Relaxed structures: P63/mmc Ti(0001) on Fm-3m Au(111)

7 cells of Ti(0001) on 7 of Au(111), with [5-1-40] along [2-31]; the film is strained by −0.8% and −0.8% in the plane and +0.5% along its normal. The learned potential PET-MAD placed the film on the substrate, for up to three pairs of terminations. DFT then relaxed up to 6 Å on each side of the interface, with the rest of the substrate held and the rest of the film rigid, and the same atoms of each slab alone.

The interface (Au35Ti35), relaxed in r2SCAN+rVV10:
70
Lattice="-1.4537 7.5535 0 -5.8147 -5.0357 0 0 0 34.56" pbc="T T F"
Au -5.813 -3.36 6.728
Au -4.359 -0.842 6.728
Au -1.452 -0.842 6.728
Au -5.813 1.676 6.728
Au -2.906 1.676 6.728
Au -4.359 4.194 6.728
Au -1.452 4.194 6.728
Au -4.361 -2.522 9.155
Au -5.814 -0.004 9.155
Au -2.907 -0.004 9.155
Au -4.361 2.514 9.155
Au -1.454 2.514 9.155
Au -2.907 5.032 9.155
Au -1.453 7.55 9.155
Au -5.815 -1.679 11.527
Au -2.907 -1.679 11.527
Au -4.361 0.839 11.527
Au -1.454 0.839 11.527
Au -5.815 3.357 11.527
Au -2.907 3.357 11.527
Au -1.454 5.875 11.527
Au -5.833 -3.361 13.937
Au -1.421 -0.864 13.943
Au -5.789 1.713 13.94
Au -2.916 1.678 13.877
Au -4.342 4.223 13.881
Au -1.417 4.184 13.881
Au -4.344 -0.835 13.989
Au -1.46 7.542 16.399
Au -5.421 -2.151 16.463
Au -2.721 -1.107 16.46
Au -4.977 0.705 16.461
Au -2.27 1.788 16.537
Au -4.585 3.559 16.533
Au -1.902 4.682 16.534
Ti -4.809 -3.728 18.661
Ti -4.377 -0.851 18.672
Ti -1.667 0.213 18.663
Ti -6.653 0.963 18.661
Ti -3.956 2.02 18.689
Ti -1.26 3.113 18.689
Ti -3.554 4.902 18.689
Ti -3.767 -2.415 20.907
Ti -6.036 -0.6 20.907
Ti -3.331 0.458 20.907
Ti -0.642 1.542 20.904
Ti -5.626 2.271 20.904
Ti -2.924 3.343 20.922
Ti -2.502 6.22 20.905
Ti -4.79 -3.73 23.264
Ti -4.375 -0.853 23.264
Ti -1.675 0.227 23.264
Ti -6.659 0.946 23.264
Ti -3.96 2.025 23.264
Ti -1.26 3.104 23.264
Ti -3.544 4.902 23.264
Ti -3.753 -2.415 25.631
Ti -6.037 -0.617 25.631
Ti -3.337 0.462 25.631
Ti -0.637 1.541 25.631
Ti -5.622 2.261 25.631
Ti -2.922 3.34 25.631
Ti -2.506 6.217 25.631
Ti -4.792 -3.736 27.814
Ti -4.377 -0.858 27.814
Ti -1.677 0.221 27.814
Ti -6.661 0.94 27.814
Ti -3.961 2.019 27.814
Ti -1.262 3.098 27.814
Ti -3.546 4.897 27.814

The strained slab of P63/mmc Ti(0001) alone (Ti35), relaxed in r2SCAN+rVV10:
35
Lattice="-1.4537 7.5535 0 -5.8147 -5.0357 0 0 0 22.4" pbc="T T F"
Ti -4.792 -3.731 6.662
Ti -4.38 -0.852 6.661
Ti -1.678 0.228 6.661
Ti -6.661 0.946 6.658
Ti -3.965 2.025 6.658
Ti -1.263 3.105 6.66
Ti -3.547 4.904 6.66
Ti -3.755 -2.41 8.825
Ti -6.042 -0.612 8.825
Ti -3.34 0.467 8.824
Ti -0.641 1.547 8.825
Ti -5.625 2.264 8.826
Ti -2.927 3.343 8.823
Ti -2.509 6.222 8.824
Ti -4.792 -3.73 11.202
Ti -4.376 -0.853 11.202
Ti -1.677 0.226 11.202
Ti -6.66 0.946 11.202
Ti -3.961 2.025 11.202
Ti -1.261 3.104 11.202
Ti -3.546 4.902 11.202
Ti -3.754 -2.415 13.569
Ti -6.038 -0.617 13.569
Ti -3.338 0.462 13.569
Ti -0.639 1.541 13.569
Ti -5.623 2.261 13.569
Ti -2.923 3.34 13.569
Ti -2.508 6.217 13.569
Ti -4.793 -3.736 15.751
Ti -4.378 -0.858 15.751
Ti -1.678 0.221 15.751
Ti -6.662 0.94 15.751
Ti -3.963 2.019 15.751
Ti -1.263 3.098 15.751
Ti -3.547 4.897 15.751
